Relaxed structures: amorphous Zn55Ga45 oxide

A learned potential made each cell by melting and quenching, and DFT then relaxed it at 0 K.

A cell of the glass, with its volume free (Ga20O54Zn24), relaxed in r2SCAN+rVV10:
98
Lattice="10.5845 0 0 0 10.5845 0 0 0 10.5845" pbc="T T T"
Zn 3.487 5.909 0.054
O 8.413 5.629 0.236
Ga 1.199 8.264 0.24
O 3.756 1.18 0.345
Zn 0.367 2.52 0.304
O 9.053 2.683 0.334
Zn 0.095 5.572 0.289
O 5.344 6.45 0.318
Ga 8.541 7.529 0.53
O 6.596 1.05 0.719
O 1.858 6.582 0.887
O 4.291 8.904 1.042
O 6.453 3.867 1.08
Ga 3.091 10.31 1.212
Ga 3.446 2.815 1.29
Ga 8.411 4.066 1.401
O 7.08 8.466 1.363
O 1.418 9.61 1.427
O 1.689 2.846 1.647
Ga 5.808 5.501 1.841
O 10.095 4.721 2.028
Zn 7.187 10.231 1.971
O 9.696 7.735 2.055
Ga 6.382 2.215 2.262
O 8.967 0.175 2.564
O 4.59 2.6 2.745
Zn 2.472 6.333 2.742
O 4.225 5.34 2.752
O 7.264 5.967 2.903
Zn 4.492 8.714 2.898
O 7.98 2.895 2.962
Zn 0.787 3.694 3.127
O 3.309 10.564 3.072
Zn 9.406 6.132 3.157
Ga 9.49 9.126 3.246
O 6.154 0.622 3.42
Zn 1.827 9.447 3.63
Ga 9.087 1.6 3.797
O 2.9 7.85 3.803
Ga 4.331 1.162 4.046
O 1.827 5.05 4.129
O 0.144 2.272 4.177
Ga 6.897 7.207 4.211
Zn 3.703 4.285 4.372
O 5.523 8.389 4.409
O 8.139 8.583 4.422
O 0.214 9.447 4.45
O 9.921 6.148 4.941
Zn 6.916 10.154 5.012
O 3.232 2.489 5.099
Zn 4.057 7.393 5.316
O 8.557 0.824 5.41
O 4.663 0.44 5.716
Ga 0.897 5.566 5.681
Zn 1.258 2.236 5.755
O 4.335 5.53 5.816
O 7.076 6.355 5.83
O 6.054 2.842 6.136
Zn 8.812 7.16 6.128
Zn 10.048 10.132 6.066
Zn 6.496 4.651 6.19
Ga 4.365 2.121 6.668
O 0.739 3.972 6.652
O 0.892 0.649 6.899
Zn 7.502 1.732 6.865
O 1.272 6.933 6.931
O 3.896 8.496 6.914
O 6.786 10.238 7.01
O 9.371 8.682 7.187
Ga 4.979 9.931 7.303
Ga 4.274 5.176 7.622
O 3.61 3.467 7.738
O 9.162 5.747 7.841
Ga 2.606 7.726 7.938
O 8.925 2.625 8.007
Ga 10.029 4.123 7.998
O 4.008 0.807 8.141
Zn 10.358 7.337 8.185
Zn 10.22 1.143 8.346
O 6.034 4.983 8.273
Zn 7.904 9.342 8.348
Zn 2.144 0.202 8.435
O 3.352 6.269 8.742
O 6.338 2.078 9.011
Zn 2.248 3.338 9.049
Zn 7.565 5.934 8.961
O 1.965 8.932 9.192
O 8.842 0.172 9.321
O 5.449 9.603 9.287
O 1.258 1.635 9.418
O 0.563 4.267 9.53
O 7.455 7.813 9.495
Ga 5.182 0.792 9.777
Zn 5.656 3.784 9.767
Ga 7.931 1.622 9.944
O 10.258 7.509 10.103
O 3.775 3.939 10.456
Ga 5.793 8.258 10.559
